Relaxed structures: R-3m NaYS2(0001) on Immm K2PtS2(011)

6 cells of NaYS2(0001) on 4 of K2PtS2(011), with [2-1-10] along [3-11]; the film is strained by +3.1% and +0.4% in the plane and −1.3% along its normal. The learned potential PET-MAD placed the film on the substrate, for up to three pairs of terminations. DFT then relaxed up to 6 Å on each side of the interface, with the rest of the substrate held and the rest of the film rigid, and the same atoms of each slab alone.

The interface (32 K, 18 Na, 16 Pt, 68 S and 18 Y atoms), relaxed in r2SCAN+rVV10:
152
Lattice="-5.4152 5.8401 0 -9.0253 -5.8401 0 0 0 53.76" pbc="T T F"
K -9.026 -4.552 6.64
K -10.831 1.288 6.64
K -7.221 1.288 6.64
K -3.611 1.288 6.64
S -10.834 -1.982 7.006
S -7.224 -1.982 7.006
S -3.614 -1.982 7.006
S -5.419 3.858 7.006
Pt -12.641 -1.1 8.251
Pt -9.031 -1.1 8.251
Pt -5.42 -1.1 8.251
Pt -1.81 -1.1 8.251
S -10.834 -0.167 9.476
S -7.224 -0.167 9.476
S -3.614 -0.167 9.476
S -5.419 5.673 9.476
K -10.831 -3.364 10.008
K -7.221 -3.364 10.008
K -9.026 2.476 10.008
K -5.416 2.476 10.008
K -12.635 -0.407 12.128
K -9.025 -0.407 12.128
K -5.415 -0.407 12.128
K -1.805 -0.407 12.128
S -9.025 -3.615 12.634
S -10.83 2.225 12.634
S -7.22 2.225 12.634
S -3.61 2.225 12.634
Pt -10.83 -2.688 13.858
Pt -7.22 -2.688 13.858
Pt -9.025 3.152 13.858
Pt -5.415 3.152 13.858
S -12.635 -1.76 15.081
S -9.025 -1.76 15.081
S -5.415 -1.76 15.081
S -7.22 4.08 15.081
K -9.025 -4.969 15.587
K -10.83 0.871 15.587
K -7.22 0.871 15.587
K -3.61 0.871 15.587
K -10.83 -1.983 17.751
K -7.22 -1.983 17.751
K -3.61 -1.983 17.751
K -5.415 3.857 17.751
S -12.635 0.649 18.257
S -9.025 0.649 18.257
S -5.415 0.649 18.257
S -1.805 0.648 18.257
Pt -9.025 -4.264 19.481
Pt -10.83 1.576 19.481
Pt -7.22 1.576 19.481
Pt -3.61 1.576 19.481
S -10.83 -3.336 20.704
S -7.22 -3.336 20.704
S -9.025 2.504 20.704
S -5.415 2.504 20.704
K -12.635 -0.705 21.21
K -9.025 -0.705 21.21
K -5.415 -0.705 21.21
K -1.805 -0.705 21.21
K -9.015 -3.578 23.304
K -3.656 2.226 23.339
K -10.8 2.28 23.332
K -7.203 2.251 23.414
S -10.861 -0.94 23.781
S -7.188 -1.066 23.896
S -3.591 -1.014 23.929
S -5.428 4.876 23.91
Pt -9.017 -0.077 25.012
Pt -12.633 0.029 25.031
Pt -5.421 -0.094 25.107
Pt -1.807 0.004 25.09
S -9.02 -4.803 26.214
S -10.777 0.974 26.166
S -7.254 0.843 26.268
S -3.642 0.971 26.273
K -10.874 -2.292 26.495
K -8.813 3.522 27.133
K -7.095 -2.598 27.171
K -5.135 3.982 27.337
Na -9.468 -0.04 28.277
Na -5.574 0.555 28.322
Na -1.802 1.181 28.322
S -9.159 -2.633 29.716
S -5.207 -1.705 29.82
S -11.803 0.234 29.835
S -1.306 -0.831 29.887
S -7.865 1.255 29.927
S -3.991 2.178 29.873
Y -8.599 -4.966 31.248
Y -11.333 -2.01 31.302
Y -7.424 -1.069 31.321
Y -10.146 1.858 31.317
Y -3.498 -0.12 31.365
Y -6.201 2.824 31.403
S -6.953 -3.338 32.784
S -9.632 -0.42 32.809
S -5.718 0.525 32.84
S -1.786 1.534 32.776
S -4.51 4.479 32.818
S -8.446 3.467 32.851
Na -9.133 -2.69 34.569
Na -5.222 -1.717 34.569
Na -1.311 -0.744 34.569
Na -11.841 0.23 34.569
Na -7.93 1.203 34.569
Na -4.019 2.177 34.569
S -8.623 -4.957 36.317
S -11.331 -2.037 36.317
S -7.42 -1.063 36.317
S -3.509 -0.09 36.317
S -10.127 1.857 36.317
S -6.216 2.83 36.317
Y -6.928 -3.339 37.803
Y -9.636 -0.419 37.803
Y -5.725 0.555 37.803
Y -1.814 1.528 37.803
Y -8.432 3.475 37.803
Y -4.521 4.448 37.803
S -9.142 -2.692 39.29
S -5.231 -1.719 39.29
S -1.32 -0.745 39.29
S -11.85 0.228 39.29
S -7.939 1.202 39.29
S -4.028 2.175 39.29
Na -8.632 -4.961 41.038
Na -11.339 -2.041 41.038
Na -7.428 -1.068 41.038
Na -3.517 -0.095 41.038
Na -10.136 1.852 41.038
Na -6.225 2.825 41.038
S -6.898 -3.343 42.805
S -9.659 -0.409 42.805
S -5.695 0.55 42.805
S -1.838 1.537 42.805
S -8.456 3.484 42.805
S -4.492 4.444 42.805
Y -9.12 -2.697 44.249
Y -1.298 -0.75 44.249
Y -7.916 1.196 44.249
Y -5.255 -1.706 44.319
Y -11.874 0.241 44.319
Y -4.052 2.187 44.319
S -8.669 -4.965 45.737
S -7.465 -1.071 45.737
S -6.262 2.822 45.737
S -11.333 -2.048 45.805
S -3.511 -0.102 45.805
S -10.13 1.845 45.805
Na -9.64 -0.436 47.132
Na -1.818 1.511 47.132
Na -8.436 3.458 47.132

The strained slab of R-3m NaYS2(0001) alone (18 Na, 36 S and 18 Y atoms), relaxed in r2SCAN+rVV10:
72
Lattice="-5.4152 5.8401 0 -9.0253 -5.8401 0 0 0 32" pbc="T T F"
Na -9.677 -0.364 6.67
Na -5.674 0.524 6.679
Na -1.704 1.46 6.675
S -9.138 -2.672 8.007
S -7.914 1.17 8.002
S -3.979 2.139 7.999
S -5.201 -1.7 8.075
S -1.288 -0.74 8.071
S -11.826 0.229 8.069
Y -8.609 -4.983 9.509
Y -11.345 -2.031 9.547
Y -10.146 1.865 9.497
Y -6.22 2.84 9.479
Y -7.402 -1.092 9.553
Y -3.496 -0.132 9.564
S -6.931 -3.355 11.015
S -9.639 -0.419 10.999
S -5.734 0.567 11.001
S -1.803 1.531 11.01
S -8.418 3.437 11.009
S -4.54 4.427 11.005
Na -9.137 -2.697 12.767
Na -5.226 -1.724 12.767
Na -1.315 -0.75 12.767
Na -11.845 0.223 12.767
Na -7.934 1.196 12.767
Na -4.023 2.17 12.767
S -8.627 -4.964 14.516
S -11.335 -2.044 14.516
S -7.424 -1.07 14.516
S -3.513 -0.097 14.516
S -10.131 1.85 14.516
S -6.22 2.823 14.516
Y -6.932 -3.346 16.002
Y -9.64 -0.426 16.002
Y -5.729 0.548 16.002
Y -1.818 1.521 16.002
Y -8.436 3.468 16.002
Y -4.525 4.441 16.002
S -9.146 -2.699 17.488
S -5.235 -1.725 17.488
S -1.324 -0.752 17.488
S -11.854 0.221 17.488
S -7.943 1.195 17.488
S -4.032 2.168 17.488
Na -8.636 -4.968 19.237
Na -11.343 -2.048 19.237
Na -7.432 -1.075 19.237
Na -3.521 -0.101 19.237
Na -10.14 1.845 19.237
Na -6.229 2.819 19.237
S -6.902 -3.35 21.004
S -9.663 -0.416 21.003
S -5.699 0.543 21.004
S -1.842 1.531 21.003
S -8.46 3.477 21.003
S -4.496 4.437 21.004
Y -9.124 -2.704 22.448
Y -1.302 -0.757 22.448
Y -7.92 1.189 22.448
Y -5.259 -1.713 22.517
Y -11.878 0.234 22.517
Y -4.056 2.18 22.517
S -8.673 -4.971 23.936
S -7.469 -1.078 23.936
S -6.266 2.816 23.936
S -11.337 -2.055 24.004
S -3.515 -0.108 24.004
S -10.134 1.838 24.004
Na -9.644 -0.442 25.33
Na -1.822 1.504 25.33
Na -8.44 3.451 25.33
